Relaxed structures: W(110) on LiF(110) (rock salt structure)

The metal film is strained to fit the substrate, and the learned potential PET-MAD placed it. DFT then relaxed the substrate's upper half and the film's two nearest planes, with the rest of the film rigid.

The substrate's slab alone (42 F and 42 Li atoms), relaxed in r2SCAN+rVV10:
84
Lattice="2.8095 7.9465 0 -8.4285 3.9732 0 0 0 27.1739" pbc="T T F"
F -2.813 1.988 5.5
F -0.003 1.988 5.5
F -5.622 5.961 5.5
F -2.813 5.961 5.5
F -0.003 5.961 5.5
F -5.622 9.934 5.5
F -2.813 9.934 5.5
Li -5.62 3.967 5.62
Li -2.81 3.967 5.62
Li -0.001 3.967 5.62
Li -5.62 7.94 5.62
Li -2.81 7.94 5.62
Li -0.001 7.94 5.62
Li -5.62 11.913 5.62
Li -1.409 1.984 6.802
Li -7.028 5.957 6.802
Li -4.218 5.957 6.802
Li -1.409 5.957 6.802
Li 1.401 5.958 6.802
Li -4.218 9.931 6.802
Li -1.409 9.931 6.802
F -7.026 3.974 6.854
F -4.217 3.974 6.854
F -1.407 3.974 6.854
F 1.402 3.974 6.854
F -4.217 7.948 6.854
F -1.407 7.948 6.854
F 1.402 7.948 6.854
Li 0 0 8.313
F -2.809 1.987 8.313
F 0 1.987 8.313
Li -5.619 3.973 8.313
Li -2.809 3.973 8.313
Li 0 3.973 8.313
F -5.619 5.96 8.313
F -2.809 5.96 8.313
F 0 5.96 8.313
Li -5.619 7.946 8.313
Li -2.809 7.947 8.313
Li 0 7.946 8.313
F -5.619 9.933 8.313
F -2.809 9.933 8.313
Li -4.216 1.987 9.657
Li -1.407 1.987 9.657
F -7.025 3.973 9.681
F -4.216 3.973 9.681
F -1.406 3.973 9.681
F 1.403 3.973 9.681
Li -7.026 5.96 9.657
Li -4.216 5.96 9.657
Li -1.407 5.96 9.657
Li 1.403 5.96 9.657
F -4.216 7.947 9.681
F -1.406 7.946 9.681
F 1.403 7.946 9.681
Li -4.216 9.933 9.657
F -2.812 1.986 11.12
F -0.003 1.986 11.12
F -5.622 5.96 11.12
F -2.812 5.96 11.12
F -0.003 5.96 11.12
F -5.622 9.933 11.12
F -2.812 9.933 11.12
Li -5.622 3.973 11.184
Li -2.812 3.973 11.184
Li -0.003 3.973 11.184
Li -5.622 7.946 11.184
Li -2.812 7.946 11.184
Li -0.003 7.946 11.184
Li 2.807 7.946 11.184
Li -1.408 1.986 12.353
Li -7.027 5.959 12.353
Li -4.218 5.959 12.353
Li -1.408 5.959 12.353
Li 1.402 5.959 12.353
Li -4.218 9.932 12.353
Li -1.408 9.932 12.353
F -7.027 3.973 12.469
F -4.218 3.973 12.469
F -1.408 3.973 12.469
F 1.401 3.973 12.469
F -4.218 7.946 12.469
F -1.408 7.946 12.469
F 1.401 7.946 12.469

The strained film alone (44 W atoms), relaxed in r2SCAN+rVV10:
44
Lattice="2.8095 7.9465 0 -8.4285 3.9732 0 0 0 27.1739" pbc="T T F"
W -0.841 2.341 14.901
W -5.184 2.702 14.901
W -2.885 4.147 14.901
W -7.227 4.508 14.901
W -0.586 5.591 14.901
W -4.928 5.953 14.901
W 1.713 7.036 14.901
W -2.629 7.398 14.901
W -6.971 7.759 14.901
W -0.331 8.842 14.901
W -4.673 9.204 14.901
W -0.967 0.719 17.061
W -3.011 2.525 17.061
W -0.712 3.97 17.061
W -5.054 4.331 17.061
W 1.587 5.414 17.061
W -2.755 5.776 17.061
W -7.097 6.137 17.061
W -0.457 7.22 17.061
W -4.798 7.582 17.061
W -2.5 9.026 17.061
W -4.543 10.832 17.061
W -0.84 2.344 19.294
W -5.182 2.705 19.294
W -2.884 4.15 19.294
W -7.226 4.511 19.294
W -0.585 5.595 19.294
W -4.927 5.956 19.294
W 1.714 7.04 19.294
W -2.628 7.401 19.294
W -6.97 7.762 19.294
W -0.329 8.846 19.294
W -4.671 9.207 19.294
W -0.968 0.719 21.529
W -3.011 2.525 21.529
W -0.713 3.97 21.529
W -5.054 4.331 21.529
W 1.586 5.414 21.529
W -2.756 5.776 21.529
W -7.098 6.137 21.529
W -0.457 7.221 21.529
W -4.799 7.582 21.529
W -2.5 9.027 21.529
W -4.544 10.833 21.529
